Relaxed surfaces of BN (P63mc)

Miller indices refer to the conventional cell with roughly a = 2.5 Å, c = 4.2 Å. A slab's termination, or an adsorbate's site, needn't be the most stable one. Unless it was free, the lattice is the bulk crystal's, which may come from another functional.

A (10-10) slab (14 B and 14 N atoms), relaxed in r2SCAN:
28
Lattice="2.544 0 0 0 4.2077 0 0 0 27.1333" pbc="T T F"
N 1.272 1.502 6.642
B 1.272 0.125 6.812
B 0 2.075 7.208
N 0 3.652 7.227
B 0 0.022 8.821
N 0 1.573 8.806
B 1.272 2.093 9.517
N 1.272 3.678 9.513
B 1.272 0.004 10.999
N 1.272 1.576 11.002
B 0 2.101 11.731
N 0 3.679 11.726
B 0 0 13.199
N 0 1.576 13.203
B 1.272 2.104 13.935
N 1.272 3.68 13.931
N 1.272 1.576 15.407
B 1.272 4.205 15.403
B 0 2.107 16.135
N 0 3.68 16.131
N 0 1.574 17.621
B 0 4.197 17.617
B 1.272 2.125 18.312
N 1.272 3.677 18.327
N 1.272 1.548 19.906
B 1.272 4.179 19.925
B 0 2.229 20.321
N 0 3.606 20.491

A (21-30) slab (26 B and 26 N atoms), relaxed in r2SCAN:
52
Lattice="4.2077 0 0 0 6.7308 0 0 0 23.4501" pbc="T T F"
N 1.496 5.255 6.628
B 0.101 5.184 6.811
N 3.6 3.923 6.902
B 2.201 4.062 7.048
N 1.506 0.945 7.475
B 0.124 0.883 7.647
B 2.083 6.302 7.579
N 3.653 6.296 7.596
N 1.564 3.348 8.22
B 4.201 3.349 8.196
B 2.093 1.911 8.473
N 3.666 1.919 8.492
B 0.019 5.75 9.123
N 1.574 5.762 9.101
B 2.102 4.334 9.375
N 3.679 4.323 9.367
B 0.007 1.447 9.93
N 1.575 1.45 9.926
B 2.096 0.001 10.189
N 3.678 0.002 10.189
N 1.574 3.841 10.756
B 4.206 3.845 10.753
B 2.102 2.401 11.028
N 3.678 2.404 11.024
B 0.001 6.248 11.589
N 1.576 6.251 11.589
B 2.105 4.809 11.862
N 3.679 4.807 11.862
N 1.574 1.923 12.426
B 4.206 1.926 12.423
B 2.103 0.482 12.697
N 3.678 0.486 12.694
N 1.575 4.325 13.262
B 4.2 4.326 13.261
B 2.111 2.879 13.52
N 3.679 2.877 13.525
N 1.575 0.004 14.083
B 4.206 6.724 14.075
B 2.123 5.307 14.327
N 3.678 5.296 14.349
N 1.562 2.408 14.958
B 4.196 2.416 14.977
N 3.668 0.978 15.23
B 2.097 0.978 15.254
B 2.227 3.444 15.803
N 1.55 4.761 15.854
B 4.187 4.756 15.871
N 3.61 3.382 15.975
B 0.097 0.265 16.402
N 1.496 0.404 16.548
B 2.205 5.874 16.639
N 3.6 5.803 16.822

A (11-20) slab (16 B and 16 N atoms), relaxed in r2SCAN:
32
Lattice="4.2077 0 0 0 4.4063 0 0 0 22.084" pbc="T T F"
N 1.499 0.681 6.63
N 3.602 3.725 6.63
B 0.1 0.571 6.801
B 2.204 3.835 6.801
B 2.096 1.478 7.805
N 3.668 1.482 7.822
N 1.565 2.924 7.822
B 4.2 2.929 7.805
B 0.002 0.731 9.145
N 1.575 0.739 9.139
B 2.106 3.676 9.145
N 3.679 3.667 9.139
B 2.102 1.468 10.403
N 3.678 1.469 10.402
N 1.574 2.937 10.402
B 4.206 2.938 10.403
N 1.574 0.734 11.682
B 4.206 0.735 11.681
B 2.102 3.672 11.681
N 3.678 3.673 11.682
B 2.106 1.472 12.939
N 3.679 1.464 12.944
B 0.002 2.934 12.939
N 1.575 2.942 12.944
N 1.565 0.721 14.262
B 4.2 0.726 14.279
B 2.096 3.681 14.279
N 3.668 3.685 14.262
B 2.204 1.632 15.283
B 0.1 2.774 15.283
N 3.602 1.522 15.454
N 1.499 2.884 15.454
